Relaxed structures from a DFT study of Mn at the Σ9 (221)[1-10] symmetric tilt grain boundary in fcc Rh

They can include metastable forms and reference structures, such as a clean host or a free molecule. Learned potentials proposed many of the starting structures, and made any amorphous part.

A periodic cell (MnRh151, net moment 2.2 μB), relaxed in r2SCAN with the first 24 atoms held:
152
Lattice="5.3749 8.0623 0 -5.3749 8.0623 0 0 0 24.6096" pbc="T T T"
Rh 0.672 2.05 0.546
Rh -2.016 10.112 0.546
Rh 0.672 10.112 0.546
Rh 3.359 10.112 0.546
Rh -0.672 4.211 1.101
Rh 2.016 4.21 1.101
Rh -0.672 12.273 1.101
Rh 2.016 12.273 1.101
Rh -2.016 6.545 1.684
Rh 0.672 6.545 1.684
Rh 3.359 6.545 1.684
Rh 0.672 14.607 1.684
Rh -0.672 2.514 22.925
Rh -3.359 10.576 22.925
Rh -0.672 10.576 22.925
Rh 2.016 10.576 22.925
Rh -4.703 8.241 23.508
Rh -2.016 8.241 23.508
Rh 0.672 8.241 23.508
Rh 3.359 8.241 23.508
Rh -3.359 6.081 24.064
Rh -0.672 6.081 24.064
Rh 2.016 6.081 24.064
Rh -0.672 14.143 24.064
Rh -3.361 8.727 2.361
Rh -0.673 8.728 2.364
Rh 2.015 8.728 2.361
Rh 4.702 8.729 2.365
Rh 0.671 2.921 3.011
Rh -2.02 10.979 3.014
Rh 0.675 10.979 3.014
Rh 3.359 10.983 3.011
Rh -3.361 5.167 3.611
Rh -0.672 5.166 3.61
Rh 2.016 5.167 3.611
Rh -0.672 13.227 3.602
Rh -4.705 7.391 4.248
Rh -2.017 7.39 4.248
Rh 0.671 7.389 4.248
Rh 3.358 7.39 4.247
Rh -0.673 1.565 4.903
Rh -3.356 9.633 4.894
Rh -0.673 9.632 4.905
Rh 2.011 9.633 4.894
Rh -2.017 3.825 5.521
Rh 0.674 3.825 5.521
Rh -2.012 11.891 5.52
Rh 0.67 11.89 5.52
Rh -3.368 6.05 6.157
Rh -0.672 6.046 6.155
Rh 2.023 6.049 6.157
Rh -0.672 14.117 6.157
Rh -4.703 8.271 6.789
Rh -2.018 8.266 6.786
Rh 0.672 8.266 6.786
Rh 3.357 8.271 6.789
Rh -0.672 2.456 7.404
Rh -3.363 10.517 7.399
Rh -0.672 10.527 7.402
Rh 2.019 10.517 7.398
Rh -2.019 4.703 8.059
Rh 0.676 4.702 8.059
Rh -2.012 12.774 8.057
Rh 0.668 12.773 8.057
Rh -3.358 6.927 8.698
Rh -0.672 6.927 8.697
Rh 2.014 6.926 8.698
Mn -0.672 14.982 8.732
Rh 0.671 1.108 9.291
Rh -2.018 9.176 9.29
Rh 0.675 9.176 9.289
Rh 3.361 9.171 9.292
Rh -0.672 3.367 9.934
Rh 2.019 3.37 9.937
Rh -0.672 11.434 9.935
Rh 2.012 11.433 9.938
Rh -2.016 5.546 10.625
Rh 0.67 5.546 10.626
Rh 3.36 5.539 10.629
Rh 0.67 13.601 10.628
Rh -3.364 7.889 11.198
Rh -0.672 7.889 11.199
Rh 2.022 7.889 11.198
Rh 4.703 7.891 11.215
Rh 0.669 1.991 11.756
Rh -2.018 10.048 11.756
Rh 0.671 10.048 11.755
Rh 3.358 10.054 11.756
Rh -0.675 14.079 12.847
Rh -3.362 6.025 12.853
Rh -0.675 6.023 12.852
Rh 2.012 6.025 12.853
Rh -2.017 3.864 13.402
Rh 0.67 3.864 13.401
Rh -2.018 11.922 13.401
Rh 0.67 11.921 13.402
Rh -0.676 1.525 13.987
Rh -3.364 9.585 13.984
Rh -0.676 9.584 13.983
Rh 2.012 9.585 13.984
Rh -4.705 7.402 14.669
Rh -2.018 7.401 14.67
Rh 0.671 7.402 14.67
Rh 3.358 7.402 14.67
Rh -3.361 5.149 15.317
Rh -0.673 5.149 15.316
Rh 2.015 5.149 15.317
Rh -0.673 13.211 15.314
Rh 0.67 2.902 15.914
Rh -2.017 10.964 15.913
Rh 0.67 10.963 15.914
Rh 3.358 10.964 15.914
Rh -3.36 8.74 16.549
Rh -0.673 8.739 16.548
Rh 2.014 8.74 16.549
Rh 4.702 8.74 16.549
Rh -2.016 6.499 17.209
Rh 0.671 6.499 17.209
Rh 3.358 6.499 17.208
Rh 0.671 14.562 17.208
Rh -0.675 4.237 17.822
Rh 2.013 4.237 17.822
Rh -0.675 12.3 17.821
Rh 2.013 12.3 17.822
Rh 0.67 2.019 18.456
Rh -2.018 10.082 18.456
Rh 0.671 10.082 18.456
Rh 3.358 10.082 18.456
Rh -3.359 7.863 19.09
Rh -0.672 7.863 19.09
Rh 2.016 7.863 19.09
Rh 4.703 7.863 19.09
Rh -2.018 5.601 19.704
Rh 0.67 5.601 19.704
Rh 3.357 5.601 19.704
Rh 0.669 13.664 19.704
Rh -0.674 3.362 20.365
Rh 2.013 3.362 20.364
Rh -0.674 11.424 20.364
Rh 2.013 11.424 20.364
Rh 0.671 1.137 20.997
Rh -2.017 9.199 20.997
Rh 0.67 9.199 20.997
Rh 3.358 9.199 20.997
Rh -3.361 6.951 21.596
Rh -0.673 6.951 21.596
Rh 2.014 6.951 21.596
Rh -0.673 15.014 21.596
Rh -2.017 4.701 22.244
Rh 0.671 4.701 22.244
Rh -2.017 12.763 22.245
Rh 0.67 12.763 22.245

A periodic cell (MnRh151, net moment 2 μB), relaxed in r2SCAN with the first 24 atoms held:
152
Lattice="5.3749 8.0623 0 -5.3749 8.0623 0 0 0 24.6096" pbc="T T T"
Rh 0.672 2.05 0.546
Rh -2.016 10.112 0.546
Rh 0.672 10.112 0.546
Rh 3.359 10.112 0.546
Rh -0.672 4.211 1.101
Rh 2.016 4.21 1.101
Rh -0.672 12.273 1.101
Rh 2.016 12.273 1.101
Rh -2.016 6.545 1.684
Rh 0.672 6.545 1.684
Rh 3.359 6.545 1.684
Rh 0.672 14.607 1.684
Rh -0.672 2.514 22.925
Rh -3.359 10.576 22.925
Rh -0.672 10.576 22.925
Rh 2.016 10.576 22.925
Rh -4.703 8.241 23.508
Rh -2.016 8.241 23.508
Rh 0.672 8.241 23.508
Rh 3.359 8.241 23.508
Rh -3.359 6.081 24.064
Rh -0.672 6.081 24.064
Rh 2.016 6.081 24.064
Rh -0.672 14.143 24.064
Rh -3.361 8.73 2.364
Rh -0.673 8.73 2.364
Rh 2.014 8.73 2.366
Rh 4.702 8.73 2.366
Rh 0.671 2.92 3.011
Rh -2.016 10.982 3.015
Rh 0.671 10.982 3.011
Rh 3.359 10.982 3.012
Rh -3.361 5.166 3.612
Rh -0.671 5.166 3.612
Rh 2.016 5.169 3.608
Rh -0.674 13.232 3.608
Rh -4.704 7.393 4.25
Rh -2.017 7.389 4.238
Rh 0.669 7.394 4.249
Rh 3.357 7.392 4.248
Rh -0.672 1.57 4.905
Rh -3.359 9.635 4.904
Rh -0.674 9.635 4.905
Rh 2.013 9.633 4.905
Rh -2.015 3.833 5.521
Rh 0.667 3.835 5.51
Rh -2.015 11.893 5.518
Rh 0.678 11.898 5.51
Rh -3.358 6.054 6.156
Rh -0.674 6.053 6.155
Rh 2.014 6.051 6.155
Rh -0.671 14.113 6.155
Rh -4.698 8.274 6.791
Rh -2.017 8.277 6.793
Rh 0.663 8.274 6.791
Rh 3.358 8.272 6.789
Rh -0.67 2.468 7.401
Rh -3.36 10.535 7.404
Rh -0.671 10.535 7.404
Rh 2.015 10.531 7.401
Rh -2.015 4.71 8.06
Rh 0.676 4.701 8.054
Rh -2.016 12.766 8.06
Rh 0.668 12.764 8.054
Rh -3.357 6.938 8.7
Rh -0.675 6.937 8.699
Rh 2.012 6.931 8.701
Rh -0.67 14.993 8.701
Rh 0.679 1.116 9.295
Mn -2.015 9.178 9.276
Rh 0.664 9.179 9.295
Rh 3.359 9.179 9.293
Rh -0.67 3.373 9.935
Rh 2.017 3.364 9.938
Rh -0.674 11.426 9.937
Rh 2.013 11.435 9.935
Rh -2.017 5.565 10.617
Rh 0.668 5.562 10.621
Rh 3.358 5.552 10.622
Rh 0.672 13.625 10.62
Rh -3.356 7.896 11.206
Rh -0.675 7.896 11.206
Rh 2.017 7.894 11.209
Rh 4.701 7.893 11.208
Rh -2.017 10.044 11.738
Rh 0.673 1.987 11.755
Rh 0.666 10.05 11.754
Rh 3.357 10.053 11.754
Rh -3.363 6.008 12.849
Rh -0.676 6.008 12.849
Rh 2.012 6.013 12.849
Rh -0.676 14.075 12.849
Rh -2.018 3.857 13.402
Rh 0.673 3.852 13.408
Rh -2.017 11.913 13.407
Rh 0.667 11.914 13.408
Rh -0.677 1.515 13.98
Rh -3.363 9.575 13.984
Rh -0.678 9.575 13.984
Rh 2.012 9.577 13.98
Rh -4.706 7.392 14.669
Rh -2.018 7.391 14.667
Rh 0.671 7.392 14.669
Rh 3.357 7.394 14.667
Rh -3.362 5.142 15.317
Rh -0.672 5.142 15.317
Rh 2.015 5.143 15.318
Rh -0.674 13.206 15.318
Rh 0.67 2.894 15.914
Rh -2.017 10.955 15.91
Rh 0.67 10.956 15.914
Rh 3.357 10.957 15.913
Rh -3.36 8.733 16.547
Rh -0.673 8.733 16.547
Rh 2.014 8.734 16.546
Rh 4.702 8.734 16.547
Rh -2.017 6.494 17.208
Rh 0.671 6.494 17.209
Rh 3.358 6.494 17.208
Rh 0.671 14.556 17.209
Rh -0.675 4.232 17.821
Rh 2.013 4.232 17.822
Rh -0.675 12.295 17.822
Rh 2.012 12.295 17.822
Rh 0.67 2.015 18.456
Rh -2.017 10.077 18.456
Rh 0.67 10.077 18.456
Rh 3.358 10.077 18.455
Rh -3.36 7.859 19.09
Rh -0.672 7.859 19.09
Rh 2.015 7.859 19.09
Rh 4.703 7.859 19.09
Rh -2.018 5.598 19.704
Rh 0.669 5.598 19.703
Rh 3.357 5.598 19.703
Rh 0.669 13.66 19.704
Rh -0.674 3.359 20.364
Rh 2.013 3.358 20.364
Rh -0.675 11.421 20.364
Rh 2.013 11.421 20.364
Rh 0.67 1.134 20.997
Rh -2.017 9.197 20.997
Rh 0.671 9.197 20.997
Rh 3.358 9.197 20.997
Rh -3.361 6.949 21.596
Rh -0.673 6.949 21.596
Rh 2.014 6.949 21.595
Rh -0.674 15.012 21.596
Rh -2.017 4.7 22.244
Rh 0.67 4.699 22.244
Rh -2.017 12.762 22.244
Rh 0.67 12.762 22.244

A periodic cell (MnRh151, net moment 2.2 μB), relaxed in r2SCAN with the first 24 atoms held:
152
Lattice="5.3749 8.0623 0 -5.3749 8.0623 0 0 0 24.6096" pbc="T T T"
Rh 0.672 2.05 0.546
Rh -2.016 10.112 0.546
Rh 0.672 10.112 0.546
Rh 3.359 10.112 0.546
Rh -0.672 4.211 1.101
Rh 2.016 4.21 1.101
Rh -0.672 12.273 1.101
Rh 2.016 12.273 1.101
Rh -2.016 6.545 1.684
Rh 0.672 6.545 1.684
Rh 3.359 6.545 1.684
Rh 0.672 14.607 1.684
Rh -0.672 2.514 22.925
Rh -3.359 10.576 22.925
Rh -0.672 10.576 22.925
Rh 2.016 10.576 22.925
Rh -4.703 8.241 23.508
Rh -2.016 8.241 23.508
Rh 0.672 8.241 23.508
Rh 3.359 8.241 23.508
Rh -3.359 6.081 24.064
Rh -0.672 6.081 24.064
Rh 2.016 6.081 24.064
Rh -0.672 14.143 24.064
Rh -3.36 8.73 2.363
Rh -0.673 8.729 2.364
Rh 2.015 8.731 2.363
Rh 4.702 8.73 2.365
Rh 0.671 2.92 3.012
Rh -2.016 10.982 3.012
Rh 0.671 10.982 3.012
Rh 3.359 10.982 3.012
Rh -3.36 5.168 3.607
Rh -0.672 5.168 3.61
Rh 2.015 5.168 3.607
Rh -0.672 13.228 3.616
Rh -4.704 7.392 4.245
Rh -2.018 7.391 4.246
Rh 0.671 7.391 4.246
Rh 3.357 7.392 4.245
Rh -0.673 1.569 4.905
Rh -3.361 9.631 4.9
Rh -0.673 9.63 4.903
Rh 2.015 9.631 4.9
Rh -2.015 3.83 5.517
Rh 0.672 3.83 5.517
Rh -2.019 11.887 5.522
Rh 0.676 11.888 5.521
Rh -0.672 14.107 6.141
Rh -3.362 6.052 6.152
Rh -0.672 6.052 6.152
Rh 2.017 6.052 6.152
Rh -4.708 8.27 6.789
Rh -2.019 8.272 6.785
Rh 0.672 8.272 6.786
Rh 3.361 8.27 6.789
Rh -0.672 2.466 7.403
Rh -3.356 10.535 7.394
Rh -0.672 10.533 7.404
Rh 2.012 10.535 7.393
Rh -2.016 4.711 8.057
Rh 0.673 4.711 8.057
Rh -2.014 12.778 8.06
Rh 0.672 12.777 8.06
Rh -3.365 6.938 8.699
Rh -0.672 6.934 8.699
Rh 2.02 6.938 8.7
Rh -0.672 15.002 8.712
Rh 0.665 1.12 9.295
Rh -2.017 9.18 9.29
Rh 0.674 9.18 9.29
Rh 3.366 9.183 9.295
Rh -0.672 3.365 9.939
Rh 2.018 3.367 9.932
Rh -0.672 11.436 9.938
Rh 2.012 11.429 9.931
Rh -2.021 5.552 10.621
Rh 0.675 5.552 10.621
Rh 3.356 5.567 10.622
Rh 0.673 13.629 10.622
Rh -3.359 7.89 11.199
Rh -0.672 7.896 11.214
Rh 2.016 7.89 11.2
Mn 4.703 7.9 11.271
Rh 0.662 1.997 11.758
Rh -2.021 10.052 11.752
Rh 0.674 10.052 11.751
Rh 3.366 10.06 11.758
Rh -3.366 6.009 12.85
Rh -0.675 6.011 12.849
Rh 2.016 6.008 12.849
Rh -0.675 14.042 12.842
Rh -2.015 3.861 13.416
Rh 0.667 3.861 13.416
Rh -2.024 11.9 13.415
Rh 0.677 11.9 13.415
Rh -0.676 1.528 13.992
Rh -3.367 9.576 13.979
Rh -0.676 9.572 13.977
Rh 2.016 9.576 13.979
Rh -4.71 7.394 14.657
Rh -2.02 7.393 14.667
Rh 0.673 7.393 14.668
Rh 3.363 7.394 14.657
Rh -3.366 5.145 15.322
Rh -0.673 5.146 15.319
Rh 2.02 5.144 15.322
Rh -0.673 13.2 15.323
Rh 0.672 2.897 15.919
Rh -2.017 10.952 15.916
Rh 0.67 10.952 15.917
Rh 3.356 10.959 15.918
Rh -3.362 8.731 16.547
Rh -0.673 8.731 16.547
Rh 2.016 8.732 16.547
Rh 4.702 8.734 16.545
Rh -2.016 6.494 17.208
Rh 0.671 6.494 17.208
Rh 3.36 6.496 17.207
Rh 0.67 14.558 17.207
Rh -0.675 4.234 17.824
Rh 2.014 4.233 17.823
Rh -0.675 12.294 17.823
Rh 2.012 12.295 17.823
Rh 0.67 2.014 18.456
Rh -2.018 10.075 18.456
Rh 0.671 10.075 18.456
Rh 3.358 10.077 18.456
Rh -3.36 7.859 19.091
Rh -0.672 7.859 19.091
Rh 2.016 7.859 19.091
Rh 4.703 7.859 19.09
Rh -2.018 5.598 19.704
Rh 0.67 5.598 19.704
Rh 3.358 5.598 19.704
Rh 0.669 13.661 19.704
Rh -0.674 3.359 20.365
Rh 2.013 3.358 20.365
Rh -0.674 11.42 20.363
Rh 2.013 11.421 20.365
Rh 0.67 1.135 20.998
Rh -2.017 9.197 20.998
Rh 0.67 9.197 20.998
Rh 3.358 9.197 20.998
Rh -3.361 6.949 21.596
Rh -0.673 6.949 21.596
Rh 2.014 6.949 21.595
Rh -0.673 15.012 21.596
Rh -2.017 4.699 22.244
Rh 0.671 4.7 22.244
Rh -2.017 12.762 22.244
Rh 0.67 12.762 22.244

A periodic cell (MnRh151, net moment 1.7 μB), relaxed in r2SCAN with the first 24 atoms held:
152
Lattice="5.3749 8.0623 0 -5.3749 8.0623 0 0 0 24.6096" pbc="T T T"
Rh 0.672 2.05 0.546
Rh -2.016 10.112 0.546
Rh 0.672 10.112 0.546
Rh 3.359 10.112 0.546
Rh -0.672 4.211 1.101
Rh 2.016 4.21 1.101
Rh -0.672 12.273 1.101
Rh 2.016 12.273 1.101
Rh -2.016 6.545 1.684
Rh 0.672 6.545 1.684
Rh 3.359 6.545 1.684
Rh 0.672 14.607 1.684
Rh -0.672 2.514 22.925
Rh -3.359 10.576 22.925
Rh -0.672 10.576 22.925
Rh 2.016 10.576 22.925
Rh -4.703 8.241 23.508
Rh -2.016 8.241 23.508
Rh 0.672 8.241 23.508
Rh 3.359 8.241 23.508
Rh -3.359 6.081 24.064
Rh -0.672 6.081 24.064
Rh 2.016 6.081 24.064
Rh -0.672 14.143 24.064
Rh -3.361 8.73 2.366
Rh -0.672 8.73 2.366
Rh 2.014 8.73 2.365
Rh 4.702 8.73 2.365
Rh 0.671 2.919 3.013
Rh -2.016 10.982 3.014
Rh 0.671 10.982 3.013
Rh 3.359 10.982 3.013
Rh -3.359 5.168 3.61
Rh -0.673 5.168 3.61
Rh 2.016 5.166 3.609
Rh -0.673 13.229 3.609
Rh -4.705 7.39 4.248
Rh 0.671 7.39 4.248
Rh 3.358 7.391 4.246
Rh -2.017 7.392 4.255
Rh -0.673 1.568 4.904
Rh -3.361 9.632 4.906
Rh -0.673 9.632 4.906
Rh 2.014 9.631 4.904
Rh -2.015 3.827 5.52
Rh 0.672 3.828 5.517
Rh -2.015 11.888 5.523
Rh 0.672 11.89 5.517
Rh -3.363 6.048 6.157
Rh -0.67 6.047 6.156
Rh 2.016 6.049 6.152
Rh -0.674 14.112 6.152
Rh -4.704 8.269 6.79
Rh -2.017 8.268 6.785
Rh 0.669 8.269 6.79
Rh 3.357 8.269 6.787
Rh -0.671 2.466 7.402
Rh -3.358 10.53 7.407
Rh -0.673 10.53 7.408
Rh 2.015 10.529 7.403
Rh 0.668 4.713 8.05
Rh -2.015 4.713 8.059
Rh -2.016 12.768 8.064
Rh 0.676 12.776 8.05
Rh -3.359 6.933 8.709
Rh -0.674 6.932 8.708
Rh 2.015 6.926 8.7
Rh -0.673 14.989 8.701
Rh 0.679 1.115 9.299
Rh -2.016 9.177 9.305
Rh 0.664 9.178 9.299
Rh 3.359 9.177 9.292
Rh -0.672 3.37 9.932
Rh 2.008 3.362 9.947
Rh -0.667 11.425 9.947
Rh 2.014 11.432 9.933
Rh 0.675 5.546 10.624
Rh 3.358 5.536 10.636
Rh -2.017 5.558 10.624
Rh 0.666 13.61 10.624
Rh -3.363 7.91 11.221
Rh -0.67 7.908 11.219
Rh 2.016 7.888 11.206
Rh 4.701 7.888 11.205
Rh 0.656 1.99 11.751
Mn -2.018 10.086 11.761
Rh 0.681 10.052 11.751
Rh 3.357 10.054 11.756
Rh -3.361 6.014 12.848
Rh -0.676 6.014 12.848
Rh 2.008 6.023 12.855
Rh -0.671 14.085 12.855
Rh -2.017 3.857 13.406
Rh 0.673 3.857 13.402
Rh -2.017 11.924 13.388
Rh 0.668 11.919 13.402
Rh -0.674 1.516 13.983
Rh -3.362 9.577 13.959
Rh -0.678 9.576 13.959
Rh 2.009 9.578 13.983
Rh -4.703 7.397 14.668
Rh -2.017 7.4 14.663
Rh 0.668 7.398 14.668
Rh 3.357 7.398 14.672
Rh -3.36 5.145 15.314
Rh -0.673 5.145 15.314
Rh 2.013 5.148 15.323
Rh -0.671 13.211 15.323
Rh 0.672 2.897 15.91
Rh -2.017 10.956 15.89
Rh 0.668 10.959 15.91
Rh 3.358 10.959 15.912
Rh -3.359 8.738 16.546
Rh -0.675 8.738 16.547
Rh 2.013 8.737 16.548
Rh 4.704 8.737 16.548
Rh -2.016 6.497 17.203
Rh 0.671 6.495 17.206
Rh 3.358 6.496 17.209
Rh 0.671 14.558 17.206
Rh -0.674 4.234 17.819
Rh 2.014 4.233 17.82
Rh -0.676 12.295 17.82
Rh 2.012 12.296 17.819
Rh 0.671 2.017 18.455
Rh -2.017 10.081 18.452
Rh 0.669 10.079 18.455
Rh 3.357 10.079 18.455
Rh -3.36 7.861 19.087
Rh -0.672 7.86 19.087
Rh 2.015 7.861 19.09
Rh 4.703 7.861 19.091
Rh -2.018 5.598 19.699
Rh 0.67 5.599 19.702
Rh 3.357 5.599 19.703
Rh 0.669 13.661 19.702
Rh -0.674 3.36 20.363
Rh 2.013 3.36 20.363
Rh -0.674 11.422 20.363
Rh 2.013 11.422 20.363
Rh 0.671 1.135 20.997
Rh -2.017 9.198 20.997
Rh 0.67 9.197 20.997
Rh 3.358 9.198 20.996
Rh -3.361 6.95 21.593
Rh -0.674 6.95 21.593
Rh 2.014 6.95 21.595
Rh -0.673 15.012 21.596
Rh -2.017 4.7 22.242
Rh 0.67 4.7 22.244
Rh -2.017 12.762 22.244
Rh 0.67 12.762 22.244

A periodic cell (MnRh151, net moment 1.9 μB), relaxed in r2SCAN with the first 24 atoms held:
152
Lattice="5.3749 8.0623 0 -5.3749 8.0623 0 0 0 24.6096" pbc="T T T"
Rh 0.672 2.05 0.546
Rh -2.016 10.112 0.546
Rh 0.672 10.112 0.546
Rh 3.359 10.112 0.546
Rh -0.672 4.211 1.101
Rh 2.016 4.21 1.101
Rh -0.672 12.273 1.101
Rh 2.016 12.273 1.101
Rh -2.016 6.545 1.684
Rh 0.672 6.545 1.684
Rh 3.359 6.545 1.684
Rh 0.672 14.607 1.684
Rh -0.672 2.514 22.925
Rh -3.359 10.576 22.925
Rh -0.672 10.576 22.925
Rh 2.016 10.576 22.925
Rh -4.703 8.241 23.508
Rh -2.016 8.241 23.508
Rh 0.672 8.241 23.508
Rh 3.359 8.241 23.508
Rh -3.359 6.081 24.064
Rh -0.672 6.081 24.064
Rh 2.016 6.081 24.064
Rh -0.672 14.143 24.064
Rh -3.361 8.728 2.366
Rh -0.673 8.729 2.373
Rh 2.015 8.729 2.366
Rh 4.702 8.729 2.365
Rh 0.671 2.919 3.013
Rh -2.017 10.982 3.011
Rh 0.672 10.983 3.011
Rh 3.358 10.982 3.013
Rh -3.361 5.165 3.608
Rh -0.672 5.165 3.609
Rh 2.016 5.165 3.607
Rh -0.672 13.227 3.614
Rh -4.706 7.389 4.247
Rh -2.021 7.384 4.249
Rh 0.674 7.384 4.249
Rh 3.359 7.389 4.247
Rh -0.673 1.567 4.904
Rh -3.359 9.631 4.905
Rh -0.673 9.623 4.887
Rh 2.013 9.632 4.905
Rh -2.016 3.827 5.521
Rh 0.673 3.827 5.521
Rh -2.013 11.888 5.523
Rh 0.67 11.888 5.524
Rh -3.358 6.048 6.148
Rh 2.013 6.048 6.148
Rh -0.672 6.049 6.155
Rh -0.673 14.106 6.155
Rh -4.703 8.266 6.787
Rh -2.015 8.271 6.788
Rh 0.669 8.271 6.787
Rh 3.357 8.266 6.787
Rh -0.671 2.463 7.404
Rh -3.355 10.528 7.407
Rh -0.672 10.528 7.401
Rh 2.011 10.529 7.407
Rh -2.016 4.705 8.058
Rh 0.673 4.705 8.058
Rh -2.012 12.759 8.073
Rh 0.669 12.759 8.073
Rh -3.361 6.922 8.693
Rh -0.672 6.926 8.696
Rh 2.016 6.922 8.692
Rh -0.672 14.982 8.699
Rh 0.674 1.109 9.293
Rh -2.01 9.19 9.29
Rh 0.666 9.19 9.29
Rh 3.357 9.171 9.293
Rh -0.672 3.364 9.943
Rh 1.998 3.361 9.94
Rh 2.032 11.424 9.94
Mn -0.673 11.441 9.997
Rh -2.021 5.546 10.621
Rh 0.676 5.546 10.621
Rh 3.36 5.562 10.618
Rh 0.669 13.624 10.617
Rh -3.356 7.886 11.196
Rh -0.672 7.889 11.191
Rh 2.012 7.886 11.196
Rh 4.703 7.89 11.204
Rh 0.674 1.98 11.762
Rh -2.014 10.023 11.765
Rh 0.667 10.024 11.765
Rh 3.353 10.044 11.762
Rh -0.675 6.022 12.846
Rh -0.675 14.082 12.85
Rh -3.36 6.02 12.85
Rh 2.01 6.02 12.851
Rh -2.017 3.862 13.398
Rh 0.67 3.862 13.398
Rh -2.016 11.925 13.392
Rh 0.669 11.924 13.393
Rh -0.676 1.525 13.99
Rh -3.364 9.592 13.997
Rh -0.676 9.586 13.989
Rh 2.012 9.592 13.997
Rh -4.705 7.4 14.668
Rh -2.017 7.402 14.668
Rh 0.671 7.402 14.668
Rh 3.358 7.4 14.668
Rh 2.014 5.15 15.316
Rh -3.36 5.15 15.316
Rh -0.673 5.15 15.314
Rh -0.673 13.211 15.313
Rh 0.67 2.903 15.915
Rh -2.017 10.967 15.914
Rh 0.67 10.967 15.914
Rh 3.357 10.965 15.915
Rh -3.361 8.74 16.548
Rh -0.673 8.74 16.548
Rh 2.015 8.74 16.549
Rh 4.702 8.74 16.548
Rh -2.016 6.5 17.208
Rh 0.671 6.5 17.208
Rh 3.358 6.499 17.208
Rh 0.671 14.561 17.208
Rh -0.675 4.238 17.821
Rh 2.013 4.239 17.822
Rh -0.675 12.301 17.821
Rh 2.013 12.301 17.822
Rh 0.67 2.02 18.456
Rh -2.017 10.082 18.456
Rh 0.67 10.082 18.456
Rh 3.358 10.082 18.456
Rh -3.36 7.863 19.09
Rh -0.672 7.862 19.089
Rh 2.015 7.863 19.09
Rh 4.703 7.863 19.09
Rh -2.018 5.602 19.704
Rh 0.67 5.602 19.704
Rh 3.357 5.602 19.704
Rh 0.67 13.665 19.704
Rh -0.674 3.362 20.364
Rh 2.013 3.362 20.364
Rh -0.674 11.424 20.364
Rh 2.013 11.424 20.364
Rh 0.671 1.137 20.997
Rh -2.017 9.199 20.997
Rh 0.671 9.199 20.997
Rh 3.358 9.199 20.997
Rh -3.361 6.951 21.596
Rh -0.673 6.952 21.596
Rh 2.014 6.951 21.596
Rh -0.673 15.014 21.596
Rh -2.017 4.7 22.244
Rh 0.67 4.701 22.244
Rh -2.017 12.763 22.244
Rh 0.67 12.763 22.244
